Relaxed structures: Fm-3m Ag(110) on Im-3m Ta(110)

6 cells of Ag(110) on 9 of Ta(110), with [1-10] along [1-15]; the film is strained by −1.2% and −1.2% in the plane and +1.3% along its normal. The learned potential PET-MAD placed the film on the substrate, for up to three pairs of terminations. DFT then relaxed up to 6 Å on each side of the interface, with the rest of the substrate held and the rest of the film rigid, and the same atoms of each slab alone.

The interface (Ag48Ta45), relaxed in r2SCAN+rVV10:
93
Lattice="-2.8527 -8.0687 0 8.5581 0 0 0 0 35.84" pbc="T T F"
Ta -0.95 -5.382 7.043
Ta 1.902 -5.382 7.043
Ta 4.755 -5.382 7.043
Ta 0.951 -2.692 7.043
Ta 3.804 -2.692 7.043
Ta 6.657 -2.692 7.043
Ta 0.001 -0.003 7.043
Ta 2.853 -0.003 7.043
Ta 5.706 -0.003 7.043
Ta -1.902 -6.725 9.248
Ta 0.951 -6.725 9.248
Ta 3.804 -6.725 9.248
Ta 0 -4.035 9.248
Ta 2.853 -4.035 9.248
Ta 5.706 -4.035 9.248
Ta 1.902 -1.346 9.248
Ta 4.755 -1.346 9.248
Ta 7.608 -1.346 9.248
Ta -0.951 -5.379 11.613
Ta 1.902 -5.379 11.613
Ta 4.755 -5.379 11.613
Ta 0.951 -2.69 11.613
Ta 3.804 -2.69 11.613
Ta 6.656 -2.69 11.613
Ta 0 0 11.613
Ta 2.853 0 11.613
Ta 5.705 0 11.613
Ta -1.913 -6.728 13.901
Ta 0.944 -6.733 13.902
Ta 3.799 -6.728 13.913
Ta 0.002 -4.019 13.902
Ta 2.851 -4.03 13.915
Ta 5.701 -4.024 13.917
Ta 1.903 -1.343 13.914
Ta 4.754 -1.346 13.923
Ta 7.598 -1.341 13.919
Ta -0.965 -5.359 16.134
Ta 1.876 -5.403 16.163
Ta 4.734 -5.377 16.197
Ta 0.968 -2.67 16.215
Ta 3.817 -2.677 16.245
Ta 6.66 -2.671 16.249
Ta 2.843 -0.005 16.209
Ta 5.697 -0.011 16.24
Ta 8.54 0 16.213
Ag -1.857 -6.649 18.433
Ag 2.724 -4.122 18.458
Ag -0.075 -4.04 18.468
Ag 0.967 -6.766 18.56
Ag 3.859 -6.721 18.58
Ag 5.604 -4.053 18.582
Ag 7.709 -1.362 18.643
Ag 2.032 -1.338 18.635
Ag 4.864 -1.331 18.685
Ag -2.261 -8.016 20.686
Ag -0.653 -5.436 20.711
Ag 3.656 -3.002 20.686
Ag 2.12 -5.615 20.811
Ag 0.878 -2.817 20.83
Ag 6.361 -0.166 20.876
Ag 5.04 -5.539 21.011
Ag 6.471 -2.901 20.976
Ag 3.355 -0.116 21.091
Ag -1.531 -6.398 23.046
Ag 2.339 -7.403 23.104
Ag 3.342 -4.717 23.066
Ag -0.515 -3.704 23.061
Ag 4.364 -2.041 23.052
Ag 0.383 -1.021 23.087
Ag 4.725 -6.899 24.474
Ag 0.921 -5.555 24.474
Ag 5.676 -4.21 24.474
Ag 1.872 -2.865 24.474
Ag 6.627 -1.52 24.474
Ag 2.823 -0.176 24.474
Ag 2.347 -7.568 25.92
Ag -1.456 -6.223 25.92
Ag 3.298 -4.878 25.92
Ag -0.505 -3.533 25.92
Ag 4.249 -2.188 25.92
Ag 0.446 -0.844 25.92
Ag 4.723 -6.898 27.424
Ag 0.919 -5.553 27.424
Ag 5.674 -4.208 27.424
Ag 1.87 -2.864 27.424
Ag 6.625 -1.519 27.424
Ag 2.821 -0.174 27.424
Ag 2.343 -7.57 28.779
Ag -1.46 -6.226 28.779
Ag 3.294 -4.881 28.779
Ag -0.509 -3.536 28.779
Ag 4.245 -2.191 28.779
Ag 0.441 -0.847 28.779

The strained slab of Fm-3m Ag(110) alone (Ag48), relaxed in r2SCAN+rVV10:
48
Lattice="-2.8527 -8.0687 0 8.5581 0 0 0 0 24" pbc="T T F"
Ag 4.733 -6.907 6.931
Ag 0.929 -5.562 6.931
Ag 5.684 -4.217 6.931
Ag 1.88 -2.872 6.931
Ag 6.634 -1.528 6.931
Ag 2.831 -0.183 6.931
Ag 2.356 -7.579 8.283
Ag -1.448 -6.234 8.283
Ag 3.306 -4.89 8.283
Ag -0.497 -3.545 8.283
Ag 4.257 -2.2 8.283
Ag 0.454 -0.855 8.283
Ag 4.733 -6.907 9.791
Ag 0.929 -5.563 9.791
Ag 5.684 -4.218 9.791
Ag 1.88 -2.873 9.791
Ag 6.635 -1.528 9.791
Ag 2.831 -0.184 9.791
Ag 2.356 -7.581 11.234
Ag -1.448 -6.236 11.234
Ag 3.306 -4.891 11.234
Ag -0.497 -3.546 11.234
Ag 4.257 -2.202 11.234
Ag 0.454 -0.857 11.234
Ag 4.733 -6.909 12.734
Ag 0.929 -5.564 12.734
Ag 5.684 -4.22 12.734
Ag 1.88 -2.875 12.734
Ag 6.635 -1.53 12.734
Ag 2.831 -0.185 12.734
Ag 2.355 -7.577 14.18
Ag -1.448 -6.232 14.18
Ag 3.306 -4.888 14.18
Ag -0.497 -3.543 14.18
Ag 4.257 -2.198 14.18
Ag 0.454 -0.853 14.18
Ag 4.731 -6.908 15.685
Ag 0.927 -5.563 15.685
Ag 5.682 -4.218 15.685
Ag 1.878 -2.873 15.685
Ag 6.632 -1.528 15.685
Ag 2.829 -0.184 15.685
Ag 2.351 -7.58 17.039
Ag -1.452 -6.235 17.039
Ag 3.302 -4.891 17.039
Ag -0.501 -3.546 17.039
Ag 4.253 -2.201 17.039
Ag 0.449 -0.856 17.039
